Relaxed point defects in ScCrO3 (R-3)

Each is one defect in a periodic cell, named by the atoms that it adds and removes. Nearby atoms may have rearranged, and its site needn't be the most stable one. Unless it was free, the lattice is the bulk crystal's, which may come from another functional.

One Sc vacancy (Cr16O48Sc15, net moment 3 μB), relaxed in r2SCAN:
79
Lattice="5.1518 -8.9232 0 -10.3036 0 0 5.1518 -2.9744 -9.281" pbc="T T T"
Sc 0.001 -8.928 -8.858
Sc 5.152 -8.923 -8.913
Sc -2.581 -4.46 -8.858
Sc 2.58 -4.459 -8.858
O 1.036 -10.456 -8.099
O 6.145 -10.491 -8.109
O -1.886 -9.039 -8.12
O 3.297 -8.999 -8.109
O 6.013 -7.279 -8.109
O 0.834 -7.234 -8.083
O -1.53 -6.028 -8.083
O 3.619 -6.037 -8.12
O -4.422 -4.593 -8.099
O 0.696 -4.584 -8.083
O -1.733 -2.77 -8.12
O 3.385 -2.797 -8.099
Cr -2.56 -7.452 -7.114
Cr 2.582 -7.415 -7.114
Cr -5.152 -2.974 -7.061
Cr -0.022 -2.98 -7.114
Cr 2.593 -10.377 -6.839
Cr 7.69 -10.413 -6.839
Cr 5.173 -5.98 -6.839
Cr 0 -5.949 -6.764
O -0.917 -10.568 -5.972
O 4.459 -4.434 -5.972
O -3.541 -2.845 -5.972
O 1.844 -8.791 -5.851
O -3.383 -6.125 -5.851
O 1.539 -2.931 -5.851
O 4.334 -10.569 -5.847
O 6.986 -8.809 -5.847
O -0.989 -7.454 -5.833
O 4.136 -7.392 -5.847
O 1.798 -6.053 -5.833
O -0.809 -4.34 -5.833
Sc 0.003 -9.16 -5.003
Sc 5.152 -8.923 -4.999
Sc -2.783 -4.346 -5.003
Sc 2.779 -4.34 -5.003
Sc -2.519 -7.416 -4.297
Sc 2.53 -7.396 -4.297
Sc -0.011 -3.034 -4.297
O -1.545 -9.038 -3.423
O 3.573 -9.004 -3.397
O -4.432 -7.515 -3.397
O 0.718 -7.548 -3.421
O -1.744 -5.771 -3.421
O 3.448 -5.742 -3.423
O -4.131 -4.726 -3.371
O 1.026 -4.527 -3.421
O -1.903 -3.066 -3.423
O -7.179 -2.982 -3.371
O 0.859 -1.327 -3.397
O -4.145 -1.215 -3.371
Cr -5.129 -5.88 -2.48
Cr 0 -5.949 -2.482
Cr -7.679 -1.542 -2.48
Cr -2.647 -1.502 -2.48
Cr 0.014 -8.891 -2.154
Cr 5.152 -8.923 -2.159
Cr -2.555 -4.489 -2.154
Cr 2.542 -4.466 -2.154
O -3.394 -9.13 -1.219
O 1.74 -9.125 -1.177
O -0.747 -7.312 -1.219
O 4.452 -7.298 -1.219
O -3.62 -5.867 -1.177
O 1.554 -5.914 -1.219
O -5.968 -4.659 -1.233
O -0.807 -4.62 -1.219
O 1.881 -2.854 -1.177
O -3.285 -2.839 -1.233
O -6.203 -1.426 -1.233
O -1.057 -1.419 -1.219
Sc -2.592 -7.444 -0.385
Sc 2.591 -7.446 -0.385
Sc -5.152 -2.974 -0.365
Sc 0.001 -2.956 -0.385
